Relaxed surfaces of Sr3Ca9N8 (R-3)

Miller indices refer to the conventional cell with roughly a = 16.4 Å, c = 10.1 Å. A slab's termination, or an adsorbate's site, needn't be the most stable one. Unless it was free, the lattice is the bulk crystal's, which may come from another functional.

A (40-41) slab (72 Ca, 64 N and 24 Sr atoms), relaxed in r2SCAN:
160
Lattice="16.2411 0 0 8.1206 14.4808 0 0 0 27.7647" pbc="T T F"
Ca 6.049 8.363 7.826
Ca 18.418 8.573 7.824
Ca 3.954 5.065 7.887
Sr 10.159 1.572 8.045
Sr 6.113 1.576 8.07
Sr 16.127 5.196 8.051
Ca 20.584 12.009 8.104
Ca 7.904 4.751 8.188
Ca 14.055 1.039 8.3
Ca 12.411 4.836 8.267
Ca 14.321 8.302 8.33
Ca 7.951 12.244 8.317
N 14.412 3.455 8.712
N 10.148 4.106 8.702
N 20.309 7.35 8.748
N 20.138 14.303 8.732
N 8.113 0.337 8.848
N 7.695 7.009 8.819
N 18.719 10.639 8.807
N 18.26 4.249 8.925
N 12.338 7.189 8.941
N 6.129 10.568 8.875
N 16.095 0.018 9.023
N 5.72 3.969 9.043
N 16.575 7.624 9.043
Sr 14.211 12.962 9.245
N 14.19 10.367 9.346
N 9.882 11.371 9.304
N 4.384 0.444 9.375
Ca 11.86 9.853 9.394
Ca 10.391 13.785 9.409
Ca 16.555 2.423 9.54
Ca 10.063 6.422 9.505
Sr 18.003 13.056 9.538
Sr 8.354 9.352 9.769
Ca 16.527 9.992 9.833
Ca 3.663 2.706 9.908
Ca 5.914 6.186 10.093
Ca 18.43 6.336 10.095
Ca 20.329 9.575 10.073
Ca 10.267 3.614 11.045
Ca 14.002 3.67 11.042
Ca 12.22 0.344 11.098
Ca 12.561 7.203 11.279
Sr 7.947 0.598 11.351
Sr 22.535 11.468 11.442
Ca 24.081 14.421 11.388
Ca 15.883 7.447 11.533
Ca 6.267 3.453 11.565
Ca 4.371 0.125 11.68
Ca 14.016 10.673 11.674
Sr 10.153 11.41 11.763
N 15.905 2.301 11.884
N 10.495 5.9 11.872
N 11.921 9.52 11.991
N 14.47 13.106 11.975
N 18.26 13.852 12.039
N 10.178 13.971 11.993
N 8.082 9.836 12.239
N 16.244 9.774 12.247
N 4.08 2.639 12.258
N 12.18 2.583 12.262
N 14.232 5.804 12.347
N 6.056 5.682 12.446
N 18.038 6.558 12.409
N 20.559 10.092 12.442
N 8.429 2.868 12.537
N 21.972 13.704 12.54
Ca 3.784 4.992 12.838
Sr 6.139 8.282 12.776
Ca 18.425 8.982 12.822
Ca 1.869 1.674 12.887
Ca 16.554 12.215 12.884
Sr 16.399 4.583 12.983
Ca 8.423 5.203 13.041
Sr 9.986 8.209 12.98
Ca 19.926 12.447 13.109
Ca 12.131 4.835 13.32
Ca 10.324 1.509 13.412
Ca 14.087 1.466 13.365
Ca 12.23 10.055 14.445
Ca 10.274 13.425 14.4
Ca 14.038 13.381 14.353
Ca 4.436 2.443 14.656
Ca 15.939 9.687 14.724
Sr 14.376 6.681 14.785
Sr 7.962 10.308 14.782
Ca 7.808 2.675 14.881
Ca 5.937 5.908 14.943
Ca 20.577 9.899 14.927
Ca 22.493 13.216 14.878
Sr 18.223 6.609 14.988
N 2.39 1.186 15.225
N 15.933 12.022 15.228
N 3.803 4.798 15.322
N 18.305 9.209 15.318
N 6.324 8.332 15.356
N 10.13 9.086 15.418
N 8.118 5.117 15.518
N 16.28 5.055 15.526
N 12.181 12.307 15.502
N 20.281 12.251 15.507
N 6.102 1.038 15.726
N 14.184 0.919 15.771
N 9.892 1.784 15.79
N 12.441 5.37 15.774
N 13.866 8.99 15.893
N 8.457 12.589 15.881
Sr 14.208 3.481 16.001
Ca 11.87 0.284 16.085
Ca 10.346 4.217 16.091
Ca 8.479 7.444 16.231
Ca 18.094 11.438 16.199
Sr 18.068 3.422 16.323
Ca 0.281 0.469 16.377
Sr 16.415 14.292 16.414
Ca 11.801 7.687 16.486
Ca 4.021 0.066 16.667
Ca 10.359 11.22 16.723
Ca 14.094 11.276 16.72
Ca 4.032 5.315 17.692
Ca 5.932 8.555 17.67
Ca 18.448 8.704 17.671
Ca 7.834 4.898 17.932
Ca 20.698 12.184 17.856
Sr 16.007 5.539 17.996
Sr 6.358 1.834 18.226
Ca 7.807 12.468 18.225
Ca 14.298 8.469 18.259
Ca 13.971 1.105 18.356
N 10.172 4.523 18.419
Ca 12.502 5.037 18.371
N 19.978 14.446 18.389
Sr 10.151 1.928 18.52
N 14.479 3.519 18.46
N 16.387 0.391 18.742
N 7.787 7.267 18.722
N 18.642 10.921 18.722
N 12.023 7.701 18.824
N 6.101 10.642 18.84
N 8.128 0.073 18.917
N 18.233 4.323 18.889
N 16.667 7.882 18.946
N 4.223 0.587 19.033
N 5.643 4.251 18.958
N 20.293 7.54 19.017
N 14.213 10.785 19.063
N 9.949 11.435 19.053
Ca 16.41 2.646 19.448
Ca 10.041 6.589 19.435
Ca 11.95 10.054 19.497
Ca 10.306 13.851 19.464
Ca 16.458 10.14 19.577
Ca 3.778 2.881 19.661
Sr 8.235 9.695 19.714
Sr 14.203 13.319 19.72
Sr 18.249 13.314 19.695
Ca 5.943 6.317 19.941
Ca 18.313 6.527 19.939
Ca 20.408 9.826 19.878

A (0001) slab (54 Ca, 48 N and 18 Sr atoms), relaxed in r2SCAN:
120
Lattice="16.2411 0 0 8.1206 14.0652 0 0 0 24.7952" pbc="T T F"
Sr 16.138 2.379 7.612
Sr 22.353 12.786 7.612
Sr 10.232 12.965 7.612
Ca 12.098 2.129 8.18
Ca 8.337 2.42 8.214
Ca 3.915 2.523 8.18
Ca 6.048 5.635 8.214
Ca 9.977 6.01 8.214
Ca 8.348 9.413 8.18
Ca 18.461 5.671 8.5
Ca 11.922 9.307 8.5
Ca 18.341 13.152 8.5
N 0 0 8.562
N 6.097 3.221 8.647
N 10.404 3.67 8.647
N 7.861 7.175 8.647
N 3.776 0.224 8.873
N 14.159 3.158 8.873
N 6.427 10.683 8.873
N 17.969 3.4 9.094
N 10.2 10.869 9.094
N 20.553 13.862 9.094
N 8.279 0.183 9.15
N 4.139 6.804 9.15
N 11.944 7.078 9.15
N 16.693 6.836 9.482
Ca 14.51 7.91 9.51
Ca 18.377 8.611 9.51
N 13.814 10.255 9.482
N 18.215 11.039 9.482
Ca 15.836 11.61 9.51
Ca 6.013 0.837 9.625
Ca 12.509 4.789 9.625
Ca 5.839 8.439 9.625
Ca 15.881 4.592 9.969
Ca 20.565 11.457 9.969
Ca 12.278 12.081 9.969
Sr 1.865 1.083 10.194
Sr 14.371 1.073 10.194
Sr 8.126 11.909 10.194
Sr 9.933 3.383 11.121
Sr 6.084 3.771 11.121
Sr 8.344 6.911 11.121
Ca 8.442 0.087 11.512
Ca 3.975 6.711 11.512
Ca 11.945 7.267 11.512
Ca 18.41 3.876 11.809
Ca 16.614 7.099 11.771
Ca 10.393 10.249 11.809
Ca 14.082 10.193 11.771
Ca 18.027 10.839 11.771
Ca 19.92 14.005 11.809
N 6.288 1.259 12.027
N 12.007 4.815 12.027
N 6.067 7.99 12.027
N 14.288 7.746 12.071
N 18.63 8.501 12.071
N 15.805 11.883 12.071
N 8.121 4.688 12.398
N 16.241 4.688 12.398
N 12.181 11.721 12.398
N 20.301 11.721 12.398
N 13.853 0.876 12.724
N 1.953 1.631 12.724
N 8.556 11.559 12.724
N 10.174 1.386 12.768
N 4.234 4.561 12.768
N 9.954 8.117 12.768
Ca 15.868 2.278 13.024
Ca 14.072 5.5 12.986
Ca 20.683 9.437 12.986
Ca 22.575 12.603 13.024
Ca 10.28 13.249 13.024
Ca 13.968 13.193 12.986
Ca 4.296 2.11 13.283
Ca 12.266 2.666 13.283
Ca 7.799 9.29 13.283
Sr 7.897 2.466 13.674
Sr 10.157 5.606 13.674
Sr 6.308 5.993 13.674
Sr 14.377 8.294 14.601
Sr 18.111 8.304 14.601
Sr 16.235 11.533 14.601
Ca 16.601 4.784 14.826
Ca 12.084 11.361 14.826
Ca 20.038 11.985 14.826
Ca 10.402 0.938 15.17
Ca 3.732 4.588 15.17
Ca 10.228 8.54 15.17
Ca 14.105 0.766 15.285
Ca 1.731 1.467 15.285
N 15.789 2.541 15.313
Ca 8.526 11.832 15.285
N 22.387 12.403 15.313
N 10.547 13.187 15.313
N 4.297 2.299 15.645
N 12.102 2.572 15.645
N 7.962 9.194 15.645
N 14.513 5.977 15.701
N 20.049 9.58 15.701
N 14.161 12.573 15.701
N 18.323 6.219 15.922
N 12.465 9.153 15.922
N 17.935 12.759 15.922
N 8.38 2.202 16.149
N 5.837 5.707 16.149
N 10.144 6.156 16.149
N 16.241 9.377 16.233
Ca 4.32 0.07 16.295
Ca 14.021 3.706 16.295
Ca 6.021 10.29 16.295
Ca 6.264 3.367 16.581
Ca 10.194 3.741 16.581
Ca 12.326 6.853 16.616
Ca 7.904 6.957 16.581
Ca 20.384 7.248 16.616
Ca 16.013 14.029 16.616
Sr 16.344 6.998 17.184
Sr 14.129 10.477 17.184
Sr 18.25 10.656 17.184

A (10-11) slab (36 Ca, 32 N and 12 Sr atoms), relaxed in r2SCAN with the first 36 atoms held:
80
Lattice="9.9828 0 0 -3.2286 9.4463 0 0 0 30.7204" pbc="T T F"
Ca 5.561 1.431 12.001
Ca 1.018 7.968 12.01
N 5.234 3.817 12.056
N -1.299 8.654 12.136
Ca 0.478 1.18 12.346
Ca 2.772 3.341 12.346
Ca 7.718 3.713 12.329
N 1.789 5.63 12.567
Sr 7.538 7.069 13.841
N 1.919 9.316 13.915
Sr 7.723 0.056 13.994
Ca 2.784 0.139 14.295
N 1.614 2.258 14.282
Ca 0.444 4.376 14.269
N 4.991 6.981 14.282
Sr 5.489 4.459 14.571
N 8.064 4.646 14.649
Sr 2.444 6.892 14.723
N -1.789 8.332 15.997
Ca 5.493 0.802 16.235
Ca 0.456 1.175 16.219
Ca 2.751 3.335 16.218
N 1.299 5.308 16.428
N 7.977 0.698 16.508
Ca 7.651 3.085 16.564
Ca -1.018 5.994 16.554
Sr 5.731 7.759 16.635
N 5.159 3.136 16.778
N 1.855 2.006 18.01
Ca 2.266 6.857 18.105
Ca -0.769 9.026 18.066
N 8.22 4.515 18.431
Ca 5.756 4.874 18.41
N 1.614 9.239 18.431
Ca 0.701 4.156 18.452
Ca 4.191 2.174 18.756
Ca 6.37 8.539 7.974
Sr 2.204 3.143 8.15
Ca -0.996 5.636 8.063
Ca 3.83 5.824 8.084
Ca 5.812 1.599 8.198
N 4.572 3.597 8.181
N 8.053 0.807 8.329
N 1.411 5.586 8.361
Ca 1.024 7.889 8.361
N -1.321 7.97 8.566
N 5.335 6.936 9.592
Ca 8.991 2.341 9.768
Ca 5.926 4.465 9.838
N 1.725 9.403 10.044
Ca 2.535 0.385 10.103
N 8.347 4.736 10.148
Ca 4.161 9.052 10.137
N 1.362 2.488 10.521
Ca -2.321 7.094 10.476
Ca 0.757 4.888 10.56
N 8.028 1.381 11.824
Sr 4.242 6.207 11.922
Ca 7.209 0.011 18.811
N 4.585 7.036 18.786
N 1.285 5.841 20.116
Sr 0.77 1.327 20.235
Ca 7.459 2.996 20.339
Ca -1.165 5.946 20.254
N -1.518 8.359 20.41
N 5.181 3.725 20.548
Ca 0.951 8.263 20.537
Ca 3.712 5.682 20.619
Ca 6.012 7.964 20.614
N 8.247 0.742 20.991
N 8.48 4.299 22.067
N 4.866 6.833 22.254
Sr 4.053 2.243 22.401
Sr 0.964 4.687 22.369
N 1.497 2.143 22.492
Ca 6.254 5.05 22.494
Ca 3.577 8.793 22.513
N 1.289 9.321 22.524
Sr -1.12 9.034 22.885
Sr 9.065 2.073 23.044

A (10-10) slab (54 Ca, 48 N and 18 Sr atoms), relaxed in r2SCAN with the first 58 atoms held:
120
Lattice="10.2756 0 0 0 16.2411 0 0 0 30.786" pbc="T T F"
Ca 2.657 7.809 12.311
N 5.5 12.384 12.298
N 5.138 0 12.424
N 5.138 8.121 12.424
Ca 7.937 11.812 12.388
N 4.775 3.857 12.55
Ca 2.338 4.429 12.46
Ca 7.618 8.433 12.537
Ca 5.763 5.937 13.259
Ca 1.087 10.366 13.294
Ca 1.056 14.096 13.318
Sr 6.41 2.02 13.418
N 8.94 13.869 13.399
N 8.201 6.301 13.709
Sr 6.41 14.37 13.677
Ca 1.056 1.847 13.834
N 8.925 10.158 13.835
N 8.94 2.03 13.991
Ca 4.193 12.122 14.442
Ca 9.508 4.314 14.554
N 2.09 8.463 14.571
Sr 3.865 0.149 14.671
Ca 9.219 15.943 14.729
N 1.713 4.06 14.768
Ca 4.482 8.418 14.808
N 1.713 12.181 14.768
Sr 9.835 7.971 14.866
Ca 4.193 3.807 14.982
N 1.335 15.899 14.966
Ca 9.508 12.239 15.095
N 4.761 6.09 15.545
Ca 2.369 6.274 15.702
N 4.775 14.204 15.701
N 5.5 1.82 15.827
Sr 7.291 9.992 15.86
Sr 7.291 6.1 16.118
N 4.761 10.493 16.138
Ca 2.369 10.265 16.218
Ca 2.338 13.996 16.242
Ca 7.937 2.184 16.278
N 8.925 4.263 16.987
Ca 6.082 15.929 17
N 8.563 0 17.112
Ca 1.087 3.691 17.077
N 8.563 8.121 17.112
Ca 5.763 12.55 17.148
Ca 0.768 0.312 17.225
N 8.201 11.978 17.238
Ca 9.189 14.057 17.947
Ca 4.512 2.246 17.983
Ca 4.482 5.976 18.007
N 2.09 5.748 18.087
Sr 9.835 10.141 18.107
Sr 9.835 6.249 18.365
N 1.35 14.422 18.398
N 2.075 2.038 18.523
Ca 4.482 9.967 18.523
N 2.09 10.151 18.679
Ca 5.088 3.578 7.787
Sr 3.488 10.332 8.58
Ca 8.182 2.212 8.74
Ca 7.922 5.94 8.661
N 5.574 5.622 8.898
Sr 3.188 6.149 8.891
Ca 7.948 9.968 9.171
N 5.927 2.243 9.34
N 5.655 10.146 9.542
Ca 0.76 3.991 9.784
Sr 0.51 8.321 9.923
Ca 6.291 12.334 9.893
Ca 0.928 0.212 10.129
N 8.884 0.429 10.128
N 8.715 4.134 10.074
Ca 5.824 7.811 10.097
Sr 6.415 16.237 10.09
N 8.272 7.769 10.216
N 8.626 12.002 10.182
Ca 0.754 12.09 10.21
Ca 6.246 4.158 10.609
N 1.48 6.127 10.867
N 2.11 10.035 10.929
N 1.261 14.275 11.003
Ca 9.141 14.398 11.029
Sr 3.898 1.916 11.092
N 1.353 2.377 11.42
Sr 3.76 14.175 11.353
Ca 9.229 2.182 11.631
Ca 9.277 5.94 11.557
Ca 4.524 10.318 11.646
Ca 7.61 4.098 19.024
Ca 2.79 12.333 19.128
N 5.38 0.327 19.314
N 5.248 4.042 19.315
Sr 7.222 8.3 19.32
N 5.119 12.301 19.348
Ca 2.294 7.814 19.362
Ca 7.846 0.372 19.464
N 4.739 7.866 19.558
Sr 2.924 0.001 19.706
N 1.013 14.221 19.697
Ca 7.576 11.877 19.77
Ca 2.72 4.45 20.092
N 8.015 14.278 20.077
N 0.816 13.032 20.171
Ca 5.746 14.356 20.312
N 8.072 6.213 20.431
N 8.924 9.967 20.383
Sr 0.319 2.197 20.59
N 8.059 2.461 20.608
Ca 5.776 2.274 20.833
Ca 5.663 5.848 20.852
Ca 0.89 10.416 20.904
N 0.691 4.353 21.363
Ca 9.376 7.999 21.578
N 1.404 8.222 21.577
Sr 9.668 14.338 21.7
Ca 8.798 4.462 21.816
Ca 3.781 8.109 21.818
N 3.712 5.893 21.918
Ca 1.666 5.972 22.647

A (11-20) slab (36 Ca, 32 N and 12 Sr atoms), relaxed in r2SCAN with the first 33 atoms held:
80
Lattice="9.9828 0 0 -3.5256 9.6518 0 0 0 30.1636" pbc="T T F"
N 8.053 0.717 11.971
Sr 7.723 3.29 11.981
N 1.44 5.61 11.963
Sr -1.023 6.451 12.13
N 5.148 3.318 12.182
Ca 5.495 8.176 12.154
N 1.929 2.126 13.659
Ca 2.211 7.283 13.689
Ca -0.999 9.45 13.703
Sr 5.673 5.25 13.852
N 4.991 0 14.001
N -1.763 4.826 14.001
Sr 0.784 4.402 14.15
Ca 7.456 0.201 14.299
Ca 4.246 2.369 14.313
N 4.528 7.525 14.343
Ca 0.962 1.476 15.848
N 1.31 6.334 15.821
Sr 7.48 3.201 15.872
N 5.017 4.042 16.039
Sr -1.266 6.362 16.021
N -1.596 8.935 16.031
Ca 5.98 8.353 16.146
Ca 3.673 6.146 16.247
Ca 0.896 8.778 16.185
N 8.609 0.92 16.373
Ca 3.997 2.617 17.692
Ca 0.964 4.816 17.808
N -1.52 4.529 17.858
Ca 3.685 9.457 18.003
N 1.614 2.413 18.061
Ca 6.001 5.021 18.12
N 4.843 7.239 18.061
Sr 0.511 7.84 7.738
Sr 5.653 1.589 7.831
Ca 4.27 6.322 7.856
Ca 0.386 1.202 8.103
Ca 2.83 3.661 8.14
Ca 7.595 4.02 8.103
N 5.138 4.095 8.124
N 8.074 1.764 8.189
N -1.658 8.986 8.176
N 1.994 5.819 8.395
Ca -2.728 7.487 9.552
N 1.708 9.388 9.587
Ca 7.719 0.002 9.694
N 1.621 2.48 9.833
Ca 0.45 4.632 9.872
N 4.864 7.227 9.949
Ca 2.834 0.285 10.001
N 8.014 5.169 10.115
Ca 5.519 4.861 10.295
Ca 2.462 7.084 10.331
Ca 2.779 3.521 11.744
N -2.155 8.747 11.673
Ca 5.569 0.888 11.785
Ca 0.468 1.293 11.824
N 4.726 0.3 18.253
Ca 2.267 0.05 18.365
Ca -0.762 2.209 18.477
N 4.624 3.932 19.761
Ca -1.206 5.69 19.875
Ca 3.687 6.141 19.932
Ca 5.997 8.406 19.966
N 1.273 5.548 20.107
N 8.16 0.757 20.186
Ca 2.277 3.312 20.207
Sr 0.863 8.126 20.192
Sr 5.737 1.605 20.269
N -1.642 8.215 20.545
N 5.209 6.915 21.682
Ca 8.93 2.402 21.787
Ca 5.696 4.615 21.773
N 8.132 4.738 21.911
N 4.998 0.023 21.987
N 1.171 2.652 22.096
Sr 2.561 0.561 22.34
Ca 0.631 4.874 22.315
Ca -2.527 6.966 22.352
Sr 3.725 8.883 22.441
